Relaxed structures from a DFT study of these cases:
- an O vacancy with added 2 F near the interface of amorphous Al2O3 on amorphous InGaZn4O7
- an O vacancy near the interface of amorphous Al2O3 on amorphous InGaZn4O7

They can include metastable forms and reference structures, such as a clean host or a free molecule. Learned potentials proposed many of the starting structures, and made any amorphous part.

A periodic cell (Al52F2Ga11In11O154Zn44), relaxed in r2SCAN:
274
Lattice="11 0 0 0 11 0 0 0 25.5228" pbc="T T T"
Al 3.596 1.332 0.036
Zn 3.543 4.379 0.042
Zn 0.53 1.309 0.198
O 5.492 3.887 0.165
O 8.538 7.736 0.159
Al 10.646 4.563 0.323
Zn 2.216 6.957 0.369
Zn 10.483 7.888 0.433
Zn 5.045 8.614 0.356
Ga 6.611 0.467 0.499
O 6.977 9.702 0.574
In 7.494 5.781 0.652
O 3.168 8.828 0.782
Zn 8.609 2.227 1.404
O 2.942 5.579 1.427
O 5.934 7.186 1.395
O 3.947 1.832 1.694
O 10.413 1.502 1.838
O 7.729 3.88 2.003
O 6.853 1.312 2.115
O 10.815 4.438 2.116
O 0.846 7.583 2.088
In 7.716 8.415 2.108
In 5.673 3.136 2.283
Zn 4.425 6.472 2.365
O 8.485 6.503 2.513
Zn 1.319 5.673 2.575
Zn 2.356 8.871 2.629
Zn 10.714 10.849 2.828
O 9.531 9.304 2.966
Ga 3.057 0.913 3.055
O 1.67 10.651 3.052
Zn 0.332 2.732 3.159
O 4.785 4.795 3.292
In 8.962 4.718 3.513
Zn 10.552 7.704 3.58
O 3.77 7.863 3.616
O 6.957 9.539 3.67
Zn 6.354 0.541 3.828
O 2.158 2.409 3.771
O 4.426 10.915 3.772
O 5.432 2.42 4.432
O 1.911 5.458 4.44
Zn 5.213 8.958 4.426
Ga 8.653 9.949 4.632
O 10.212 3.321 4.698
In 3.36 3.828 4.701
O 10.286 0.102 4.823
Zn 5.662 5.728 4.756
O 9.927 6.235 4.847
O 0.953 8.39 4.873
O 7.481 4.927 5.037
Zn 2.607 7.27 5.096
Zn 1.098 10.374 5.251
O 7.687 0.385 5.378
O 6.326 7.354 5.47
Zn 4.421 0.677 5.612
Ga 8.115 6.765 5.577
In 0.321 4.848 5.744
O 8.924 8.502 5.77
Zn 9.466 1.571 5.916
O 2.565 0.397 6.085
O 4.64 4.654 6.084
In 6.479 3.275 6.159
O 5.018 9.771 6.212
O 1.832 3.638 6.642
In 10.808 8.105 6.659
O 3.295 7.715 6.834
Zn 6.639 10.789 6.921
Zn 1.558 1.687 7
O 5.492 1.478 7.081
O 8.247 2.526 7.122
Zn 5.444 8.13 7.21
F 8.457 6.175 7.294
Zn 3.03 9.684 7.276
O 0.531 6.223 7.4
O 0.936 9.69 7.353
O 10.748 1.554 7.576
Zn 4.683 5.136 7.963
O 6.235 4.026 8.214
Zn 2.347 6.854 8.241
F 9.712 7.996 8.45
O 6.71 9.626 8.44
Zn 9.734 2.954 8.53
Ga 1.984 3.881 8.509
O 5.622 6.763 8.546
Zn 4.261 1.267 8.558
Zn 0.126 10.905 8.623
Zn 7.012 2.329 8.736
O 2.603 2.182 8.889
Zn 7.265 5.609 8.903
O 3.879 10.384 8.902
Zn 10.317 5.799 8.985
O 3.119 5.174 9.124
O 0.413 4.011 9.415
O 8.832 4.574 9.379
In 8.213 8.881 9.624
O 9.623 10.383 9.776
O 2.427 7.785 9.874
O 5.727 1.413 9.954
O 8.567 2.127 10.063
Zn 5.657 10.343 10.075
O 1.221 0.055 10.261
O 7.582 7.1 10.442
Zn 5.531 7.322 10.385
O 10.668 6.792 10.582
In 2.878 9.695 10.647
Ga 8.655 0.54 10.938
In 2.158 1.793 10.991
Ga 8.416 3.722 11.102
Zn 3.53 5.131 11.219
Ga 1.273 7.29 11.188
O 4.814 8.914 11.236
O 7.335 10.288 11.239
O 6.599 3.959 11.342
Ga 5.438 2.509 11.392
Zn 0.393 4.54 11.371
Zn 10.883 10.104 11.448
O 3.745 3.226 11.537
O 3.514 0.381 11.799
Zn 9.051 6.889 11.762
O 4.976 6.2 11.94
O 9.572 4.862 11.957
O 1.841 5.766 12.134
O 1.27 8.898 12.072
O 0.747 2.768 12.186
O 9.838 0.476 12.311
O 9.432 8.666 12.595
O 8.417 2.575 12.849
Zn 6.49 5.345 12.78
Zn 4.747 7.901 12.97
Zn 7.793 9.589 13.041
O 5.663 1.624 13.11
Ga 10.206 2.101 13.199
Al 4.143 0.553 13.405
O 8.006 6.277 13.628
Zn 0.026 8.594 13.676
Zn 9.657 5.325 13.868
O 3.041 7.551 13.892
Al 2.06 6.072 14.045
Ga 7.117 2.428 14.117
Zn 1.628 2.695 14.141
Zn 4.336 3.281 14.053
O 6.355 8.358 14.091
O 0.25 6.678 14.239
O 3.241 1.671 14.316
O 6.196 4.088 14.329
O 2.745 4.418 14.272
O 4.239 10 14.316
O 0.259 1.299 14.443
O 10.444 3.721 14.431
O 7.222 10.66 14.587
O 1.241 9.639 14.833
Al 2.867 8.946 14.94
Al 7.559 7.345 14.987
Al 5.795 9.783 15.247
Al 0.382 0.02 15.553
O 7.798 1.903 15.769
O 9.039 7.85 15.838
O 9.723 10.439 15.939
Al 8.138 0.197 15.969
O 4.352 5.694 16.016
O 1.854 6.024 16.008
Al 10.756 3.766 16.134
Al 5.902 4.783 16.057
Al 0.218 6.717 16.067
O 4.603 3.253 16.158
Al 2.983 4.418 16.164
O 6.814 6.384 16.233
O 1.489 3.261 16.272
O 5.331 0.166 16.542
O 10.118 5.429 16.595
O 3.192 8.444 16.589
O 6.369 8.906 16.688
O 7.4 4.164 16.979
Al 9.739 8.983 16.96
O 0.9 0.524 17.079
Al 4.832 1.784 17.098
O 0.337 8.205 17.064
O 9.845 2.859 17.262
Al 3.493 6.491 17.4
Al 1.607 1.994 17.539
Al 7.95 2.538 17.533
Al 8.547 5.381 17.54
O 7.737 0.02 17.714
Al 6.407 7.463 17.794
Al 1.928 8.668 17.826
O 3.28 1.534 17.932
O 3.07 4.719 17.945
Al 6.079 10.252 17.972
O 6.159 2.334 18.2
O 5.006 6.565 18.435
O 7.769 6.605 18.57
O 2.405 7.201 18.618
O 9.474 9.432 18.662
O 2.218 10.039 18.849
O 1.083 2.93 18.939
O 8.762 1.905 19.109
Al 10.182 3.07 19.114
O 9.16 4.578 19.093
O 5.971 8.825 19.07
Al 8.931 0.141 19.238
O 5.084 0.139 19.319
Al 3.323 0.353 19.257
Al 2.495 4.178 19.497
Al 5.727 3.086 19.717
O 6.435 4.683 20.046
O 3.927 3.084 20.104
O 1.111 5.293 20.062
Al 8.164 5.62 20.149
Al 5.169 5.92 20.071
O 0.714 8.41 20.145
Al 9.987 8.497 20.058
O 10.661 0.254 20.26
Al 1.999 6.959 20.326
Al 1.168 10.143 20.421
O 9.33 6.983 20.465
O 7.742 10.791 20.548
O 3.549 5.561 20.632
Al 5.018 8.632 20.556
O 2.433 0.423 20.796
Al 6.094 0.333 20.864
O 10.504 3.03 20.95
O 3.29 8.322 20.973
O 5.897 2.059 21.147
O 5.833 7.147 21.179
Al 0.541 4.367 21.422
O 9.505 9.179 21.64
O 5.27 9.974 21.649
Al 10.723 1.427 21.671
Al 4.248 2.611 21.843
O 2.154 3.756 22.038
O 8.343 5.539 22.017
O 1.807 6.629 22.136
Al 9.009 7.287 22.187
Al 8.386 10.47 22.222
O 0.93 10.061 22.361
O 9.211 1.117 22.519
Al 3.258 5.321 22.505
Al 2.329 0.31 22.586
Al 2.95 8.056 22.746
O 3.944 1.135 22.775
O 4.686 4.066 22.809
O 1.046 1.606 22.936
O 6.812 0.306 22.978
O 10.757 4.81 22.964
O 7.609 7.929 22.995
Al 5.95 7.206 23.071
O 4.186 6.813 23.155
Al 8.921 4.572 23.334
O 10.413 7.485 23.276
O 7.522 3.363 23.39
Al 10.593 9.3 23.373
Al 5.045 10.546 23.377
Al 7.871 1.644 23.54
O 3.234 9.831 23.485
Al 0.793 6.346 23.659
Al 1.62 3.25 23.77
O 8.94 9.935 23.891
Al 6.01 4.2 23.993
O 2.251 5.076 24.087
O 5.728 8.855 24.081
O 6.509 5.863 24.189
O 1.913 7.851 24.224
Al 7.68 8.87 24.55
O 2.997 2.724 24.759
Al 2.092 9.555 25.009
O 5.021 0.391 25.074
O 0.363 3.138 25.1
O 9.039 4.727 25.111
O 0.27 9.526 25.089
O 7.985 1.437 25.262
O 0.315 6.132 25.428
O 2.152 0.306 25.497

A periodic cell (Al52F2Ga11In11O154Zn44), relaxed in r2SCAN:
274
Lattice="11 0 0 0 11 0 0 0 25.5228" pbc="T T T"
Al 3.617 1.34 0.035
Zn 3.565 4.386 0.048
Zn 0.542 1.307 0.182
O 5.52 3.897 0.174
O 8.558 7.738 0.167
Al 10.669 4.569 0.333
Zn 2.236 6.96 0.383
Zn 10.505 7.891 0.428
Zn 5.072 8.618 0.372
Ga 6.634 0.473 0.503
O 6.997 9.706 0.585
In 7.526 5.776 0.667
O 3.193 8.835 0.791
Zn 8.622 2.249 1.422
O 2.982 5.585 1.441
O 5.976 7.184 1.404
O 3.966 1.855 1.691
O 10.428 1.507 1.816
O 6.866 1.321 2.116
O 7.752 3.902 2.053
O 10.851 4.457 2.118
O 0.881 7.587 2.083
In 7.743 8.41 2.119
In 5.696 3.154 2.295
Zn 4.463 6.484 2.384
O 8.563 6.506 2.52
Zn 1.351 5.671 2.585
Zn 2.384 8.883 2.644
Zn 10.722 10.865 2.814
Ga 3.076 0.941 3.047
O 9.555 9.307 2.983
O 1.689 10.675 3.037
Zn 0.353 2.745 3.135
O 4.86 4.836 3.331
In 8.969 4.751 3.588
Zn 10.574 7.697 3.556
O 3.815 7.881 3.625
O 6.983 9.517 3.683
Zn 6.361 0.547 3.826
O 2.184 2.428 3.784
O 4.433 10.935 3.777
O 5.464 2.446 4.427
O 1.932 5.471 4.457
Zn 5.252 8.961 4.454
O 10.216 3.308 4.635
Ga 8.685 9.965 4.64
In 3.397 3.851 4.71
O 10.315 0.122 4.81
Zn 5.754 5.742 4.812
O 1.017 8.427 4.829
O 9.952 6.335 4.935
Zn 2.652 7.271 5.101
O 7.573 4.979 5.221
Zn 1.127 10.401 5.187
O 7.698 0.4 5.329
O 6.408 7.371 5.55
Zn 4.4 0.643 5.623
In 0.34 4.842 5.779
Ga 8.189 6.818 5.754
Zn 9.471 1.599 5.892
O 8.975 8.604 5.888
O 2.544 0.363 6.122
O 4.681 4.667 6.091
In 6.478 3.237 6.192
O 5.066 9.795 6.219
In 10.885 8.097 6.595
O 1.892 3.644 6.657
O 3.363 7.735 6.825
Zn 6.686 10.849 6.926
Zn 1.55 1.712 6.979
O 5.419 1.473 7.08
F 9.834 4.458 7.131
O 8.125 2.292 7.173
Zn 5.494 8.165 7.242
Zn 3.029 9.668 7.291
O 0.637 6.345 7.426
O 0.938 9.631 7.423
O 10.747 1.541 7.566
F 8.547 6.805 7.668
Zn 4.699 5.14 7.96
O 6.251 4.024 8.229
Zn 2.402 6.875 8.229
O 6.775 9.597 8.412
Zn 9.643 2.93 8.465
Ga 2.005 3.878 8.527
Zn 4.234 1.226 8.573
O 5.621 6.762 8.562
Zn 0.146 10.925 8.61
Zn 6.975 2.318 8.806
O 2.588 2.164 8.911
Zn 10.323 5.672 8.921
O 3.882 10.337 8.933
Zn 7.242 5.585 8.985
O 3.151 5.168 9.129
O 0.463 4.062 9.473
O 8.778 4.539 9.458
In 8.255 8.733 9.575
O 9.627 10.256 9.695
O 2.401 7.744 9.894
O 5.692 1.386 9.985
O 8.56 2.089 10.092
Zn 5.664 10.283 10.051
O 10.411 7.165 10.201
O 1.202 0.031 10.273
Zn 5.463 7.301 10.395
O 7.511 7.068 10.488
In 2.854 9.644 10.681
Ga 8.628 0.448 10.838
In 2.17 1.756 10.995
Ga 1.051 7.296 11.028
Ga 8.434 3.717 11.143
Zn 3.45 5.158 11.201
O 7.341 10.184 11.177
O 4.791 8.895 11.259
Ga 5.416 2.514 11.404
O 6.6 3.942 11.363
Zn 0.434 4.42 11.412
Zn 10.854 10.095 11.442
O 3.719 3.236 11.557
O 3.489 0.342 11.823
Zn 9.021 6.887 11.755
O 9.64 4.954 11.911
O 4.921 6.173 11.952
O 1.184 8.837 12.033
O 1.697 5.82 12.052
O 0.727 2.676 12.192
O 9.75 0.435 12.272
O 9.399 8.625 12.621
Zn 6.453 5.342 12.779
O 8.443 2.659 12.883
Zn 4.726 7.876 12.987
Zn 7.766 9.574 13.021
O 5.662 1.61 13.111
Ga 10.18 2.034 13.184
Al 4.134 0.548 13.42
O 7.987 6.234 13.634
Zn 0.008 8.585 13.676
Zn 9.653 5.296 13.855
O 3.005 7.549 13.88
Zn 4.296 3.305 14.03
Al 1.997 6.091 14.016
Ga 7.1 2.442 14.113
O 6.341 8.337 14.095
Zn 1.588 2.68 14.159
O 2.699 4.441 14.227
O 0.211 6.678 14.24
O 3.224 1.684 14.303
O 6.162 4.085 14.325
O 4.226 9.993 14.33
O 0.223 1.25 14.429
O 10.488 3.712 14.416
O 7.214 10.643 14.577
O 1.23 9.625 14.828
Al 2.853 8.933 14.945
Al 7.555 7.322 14.982
Al 5.789 9.771 15.246
Al 0.364 10.994 15.561
O 7.792 1.896 15.753
O 9.033 7.825 15.847
O 9.706 10.42 15.945
Al 8.124 0.188 15.961
O 4.331 5.702 16.002
O 1.819 6.02 15.995
O 4.58 3.26 16.149
Al 10.75 3.767 16.129
Al 2.952 4.441 16.144
Al 5.879 4.781 16.056
Al 0.186 6.718 16.066
O 6.796 6.381 16.235
O 1.485 3.253 16.26
O 5.329 0.169 16.54
O 10.1 5.418 16.591
O 3.18 8.431 16.593
O 6.373 8.909 16.691
O 7.39 4.156 16.969
Al 9.72 8.969 16.97
O 0.897 0.523 17.071
Al 4.824 1.79 17.089
O 0.324 8.202 17.072
O 9.838 2.853 17.254
Al 3.494 6.495 17.403
Al 1.605 1.991 17.534
Al 7.945 2.529 17.526
Al 8.534 5.373 17.539
O 7.733 0.031 17.713
Al 6.407 7.463 17.794
Al 1.917 8.662 17.835
O 3.277 1.532 17.931
O 3.055 4.726 17.931
Al 6.076 10.257 17.973
O 6.151 2.336 18.192
O 5.008 6.559 18.433
O 7.769 6.604 18.568
O 2.406 7.199 18.625
O 9.464 9.434 18.668
O 2.218 10.041 18.847
O 1.08 2.935 18.928
O 8.76 1.908 19.11
Al 10.18 3.071 19.112
O 9.159 4.578 19.091
O 5.969 8.825 19.068
Al 8.931 0.145 19.241
O 5.086 0.14 19.323
Al 3.326 0.352 19.256
Al 2.496 4.181 19.487
Al 5.729 3.089 19.713
O 6.441 4.685 20.046
O 3.929 3.092 20.1
O 1.119 5.293 20.07
Al 5.178 5.924 20.074
O 0.719 8.412 20.143
Al 9.992 8.503 20.062
Al 8.171 5.623 20.151
O 10.667 0.256 20.26
Al 2.01 6.959 20.334
Al 1.175 10.146 20.424
O 9.332 6.99 20.465
O 3.557 5.568 20.633
Al 5.028 8.636 20.563
O 7.746 10.795 20.553
O 2.44 0.426 20.796
Al 6.099 0.339 20.867
O 10.515 3.029 20.949
O 3.299 8.328 20.977
O 5.899 2.064 21.144
O 5.847 7.151 21.18
Al 0.554 4.363 21.428
O 9.515 9.184 21.645
Al 10.733 1.427 21.673
O 5.285 9.976 21.656
Al 4.25 2.62 21.844
O 2.171 3.756 22.044
O 8.359 5.541 22.02
O 1.822 6.636 22.142
Al 9.023 7.289 22.19
Al 8.394 10.473 22.228
O 0.942 10.065 22.361
O 9.224 1.119 22.523
Al 3.274 5.326 22.509
Al 2.342 0.312 22.588
O 3.955 1.139 22.774
O 4.702 4.073 22.81
Al 2.965 8.061 22.752
O 1.057 1.609 22.94
O 6.825 0.314 22.985
O 10.772 4.813 22.968
O 7.624 7.934 23
Al 5.967 7.21 23.077
O 4.203 6.818 23.156
Al 8.938 4.574 23.34
O 10.429 7.489 23.278
O 7.538 3.367 23.393
Al 10.607 9.306 23.376
Al 5.061 10.55 23.384
Al 7.887 1.649 23.549
O 3.249 9.834 23.488
Al 0.812 6.35 23.664
Al 1.64 3.256 23.777
O 8.953 9.939 23.897
Al 6.027 4.207 23.996
O 2.27 5.082 24.091
O 5.746 8.858 24.091
O 6.531 5.869 24.194
O 1.934 7.854 24.235
Al 7.695 8.872 24.559
O 3.022 2.733 24.757
Al 2.114 9.559 25.017
O 5.041 0.397 25.078
O 0.386 3.145 25.103
O 9.058 4.721 25.121
O 0.289 9.534 25.09
O 8.005 1.451 25.272
O 0.333 6.138 25.428
O 2.174 0.313 25.496

A periodic cell (Al52F2Ga11In11O154Zn44, charge +1, net moment 1 μB), relaxed in r2SCAN:
274
Lattice="11 0 0 0 11 0 0 0 25.5228" pbc="T T T"
O 2.16 0.298 0.014
Al 3.6 1.33 0.044
Zn 3.549 4.371 0.04
Zn 0.533 1.305 0.186
O 5.493 3.88 0.168
O 8.546 7.746 0.173
Al 10.653 4.567 0.327
Zn 2.258 6.927 0.327
Zn 10.5 7.891 0.421
Zn 5.055 8.62 0.36
Ga 6.622 0.476 0.491
O 6.984 9.71 0.585
In 7.511 5.801 0.654
O 3.175 8.812 0.783
Zn 8.617 2.245 1.396
O 2.957 5.576 1.435
O 5.949 7.198 1.418
O 3.951 1.837 1.705
O 10.418 1.508 1.842
O 7.733 3.898 2.009
O 6.861 1.323 2.111
O 10.818 4.447 2.127
O 0.841 7.59 2.098
In 7.725 8.435 2.115
In 5.678 3.142 2.268
Zn 4.436 6.471 2.368
O 8.506 6.53 2.541
Zn 1.325 5.69 2.564
Zn 2.356 8.861 2.614
Zn 10.716 10.857 2.821
O 9.535 9.317 2.993
Ga 3.055 0.912 3.051
O 1.673 10.642 3.076
Zn 0.331 2.739 3.158
O 4.792 4.789 3.31
In 8.965 4.732 3.517
Zn 10.546 7.696 3.575
O 3.779 7.864 3.625
O 6.966 9.56 3.696
Zn 6.365 0.543 3.813
O 2.155 2.404 3.784
O 4.429 10.918 3.778
O 5.455 2.393 4.44
O 1.914 5.472 4.444
Zn 5.21 8.972 4.419
Ga 8.67 9.957 4.648
O 10.203 3.325 4.708
In 3.347 3.841 4.696
O 10.298 0.112 4.833
Zn 5.66 5.74 4.766
O 9.92 6.252 4.879
O 0.958 8.386 4.885
O 7.481 4.941 5.051
Zn 2.615 7.284 5.103
Zn 1.123 10.376 5.221
O 7.711 0.404 5.403
O 6.318 7.362 5.499
Zn 4.433 0.711 5.604
Ga 8.113 6.778 5.597
In 0.322 4.856 5.739
O 8.912 8.522 5.81
Zn 9.464 1.568 5.922
O 2.582 0.402 6.09
In 6.492 3.278 6.13
O 4.655 4.624 6.089
O 5.024 9.793 6.208
O 1.828 3.639 6.634
In 10.807 8.114 6.659
O 3.337 7.729 6.85
Zn 6.636 10.789 6.921
Zn 1.548 1.689 6.977
O 5.503 1.495 7.104
O 8.244 2.537 7.132
Zn 5.44 8.149 7.225
F 8.44 6.202 7.327
Zn 3.017 9.703 7.279
O 0.545 6.234 7.396
O 0.946 9.693 7.355
O 10.734 1.552 7.557
Zn 4.669 5.108 7.961
O 6.273 4.048 8.223
Zn 2.347 6.851 8.235
O 6.672 9.568 8.414
Ga 1.968 3.874 8.504
O 5.632 6.731 8.541
F 9.754 7.985 8.489
Zn 4.241 1.267 8.565
Zn 9.747 2.954 8.55
Zn 0.124 10.906 8.615
Zn 7.004 2.312 8.727
O 2.574 2.168 8.877
Zn 7.256 5.614 8.935
O 3.882 10.38 8.907
Zn 10.314 5.809 8.962
O 3.113 5.164 9.111
O 0.381 4.01 9.386
O 8.812 4.593 9.393
In 8.207 8.876 9.606
O 9.599 10.393 9.74
O 5.725 1.413 9.946
O 2.43 7.778 9.868
O 8.557 2.13 10.05
Zn 5.64 10.337 10.079
O 1.204 0.049 10.256
O 7.578 7.082 10.41
Zn 5.505 7.31 10.386
O 10.688 6.714 10.606
In 2.862 9.689 10.649
Ga 8.643 0.537 10.923
In 2.138 1.786 10.995
Ga 8.385 3.694 11.129
Zn 3.525 5.115 11.245
Ga 1.283 7.278 11.189
O 4.807 8.902 11.228
O 7.326 10.274 11.209
O 6.571 3.957 11.333
Ga 5.418 2.498 11.396
Zn 0.366 4.56 11.363
Zn 10.862 10.091 11.438
O 3.725 3.211 11.494
O 3.513 0.374 11.784
Zn 9.043 6.874 11.757
O 4.977 6.198 11.937
O 9.536 4.843 11.964
O 1.846 5.756 12.134
O 1.258 8.892 12.055
O 0.723 2.779 12.163
O 9.826 0.471 12.29
O 9.427 8.67 12.548
O 8.397 2.551 12.837
Zn 6.481 5.336 12.794
Zn 4.745 7.899 12.982
Zn 7.788 9.588 13.034
O 5.651 1.616 13.105
Ga 10.197 2.097 13.188
Al 4.131 0.542 13.399
O 8.003 6.286 13.616
Zn 0.012 8.585 13.666
Zn 9.643 5.318 13.879
O 3.033 7.547 13.882
Al 2.055 6.066 14.047
Ga 7.107 2.412 14.123
Zn 1.617 2.7 14.139
Zn 4.337 3.263 14.092
O 6.36 8.364 14.08
O 0.235 6.673 14.219
O 3.225 1.665 14.298
O 6.197 4.079 14.33
O 2.747 4.41 14.262
O 4.236 9.992 14.31
O 0.261 1.286 14.414
O 10.427 3.707 14.425
O 7.221 10.668 14.575
O 1.233 9.63 14.817
Al 2.859 8.939 14.939
Al 7.558 7.35 14.988
Al 5.794 9.789 15.246
Al 0.379 0.015 15.538
O 7.799 1.902 15.768
O 9.052 7.849 15.819
O 9.721 10.436 15.929
Al 8.137 0.195 15.967
O 4.344 5.691 16.012
O 1.834 6.015 15.986
Al 10.75 3.762 16.131
Al 5.9 4.784 16.064
Al 0.202 6.72 16.053
O 4.601 3.248 16.162
Al 2.968 4.424 16.163
O 6.805 6.386 16.223
O 1.483 3.257 16.262
O 5.333 0.165 16.538
O 10.108 5.424 16.578
O 3.189 8.437 16.585
O 6.386 8.907 16.679
O 7.399 4.163 16.981
Al 9.74 8.983 16.957
O 0.902 0.526 17.06
Al 4.834 1.781 17.108
O 0.337 8.202 17.058
O 9.841 2.858 17.262
Al 3.505 6.49 17.409
Al 1.607 1.992 17.535
Al 7.949 2.534 17.538
Al 8.555 5.37 17.548
O 7.739 0.025 17.712
Al 6.414 7.462 17.792
Al 1.926 8.663 17.826
O 3.279 1.532 17.931
O 3.062 4.723 17.939
Al 6.083 10.251 17.971
O 6.16 2.335 18.203
O 5.018 6.555 18.434
O 7.778 6.604 18.561
O 2.411 7.199 18.619
O 9.473 9.432 18.659
O 2.213 10.041 18.841
O 1.084 2.929 18.932
O 8.764 1.905 19.113
Al 10.186 3.067 19.117
O 9.168 4.578 19.097
O 5.967 8.821 19.062
Al 8.934 0.142 19.241
O 5.085 0.138 19.314
Al 3.323 0.349 19.254
Al 2.497 4.177 19.494
Al 5.732 3.09 19.721
O 3.93 3.09 20.104
O 6.443 4.686 20.05
O 1.117 5.29 20.064
Al 5.176 5.922 20.077
O 0.715 8.407 20.14
Al 9.987 8.498 20.056
Al 8.169 5.62 20.152
O 10.663 0.253 20.259
Al 2.002 6.957 20.327
Al 1.17 10.141 20.419
O 9.327 6.986 20.467
O 7.742 10.79 20.549
O 3.554 5.566 20.635
Al 5.021 8.636 20.557
O 2.435 0.423 20.793
Al 6.095 0.336 20.859
O 10.514 3.028 20.953
O 3.291 8.327 20.973
O 5.898 2.061 21.15
O 5.837 7.153 21.183
Al 0.548 4.366 21.425
O 9.507 9.18 21.642
O 5.273 9.979 21.65
Al 10.727 1.424 21.672
Al 4.248 2.616 21.846
O 2.161 3.757 22.048
O 8.348 5.541 22.023
O 1.81 6.629 22.138
Al 9.011 7.29 22.189
Al 8.387 10.472 22.223
O 0.936 10.059 22.358
O 9.214 1.118 22.518
Al 3.264 5.325 22.507
Al 2.334 0.309 22.582
Al 2.951 8.063 22.743
O 3.946 1.138 22.777
O 4.69 4.07 22.815
O 1.048 1.601 22.945
O 6.816 0.309 22.986
O 10.765 4.81 22.97
O 7.613 7.927 23.005
Al 5.952 7.212 23.077
O 4.188 6.822 23.16
Al 8.93 4.574 23.337
O 10.413 7.487 23.284
O 7.529 3.369 23.398
Al 10.597 9.305 23.37
Al 5.049 10.554 23.378
Al 7.876 1.649 23.538
O 3.236 9.837 23.493
Al 0.792 6.348 23.655
Al 1.622 3.249 23.774
O 8.944 9.939 23.894
Al 6.016 4.204 23.997
O 2.261 5.082 24.097
O 5.736 8.862 24.089
O 6.505 5.87 24.206
O 1.911 7.858 24.221
Al 7.685 8.876 24.554
O 2.992 2.718 24.767
Al 2.097 9.556 25.014
O 5.026 0.396 25.081
O 0.365 3.139 25.107
O 9.046 4.736 25.118
O 0.275 9.537 25.089
O 7.997 1.445 25.262
O 0.329 6.134 25.434
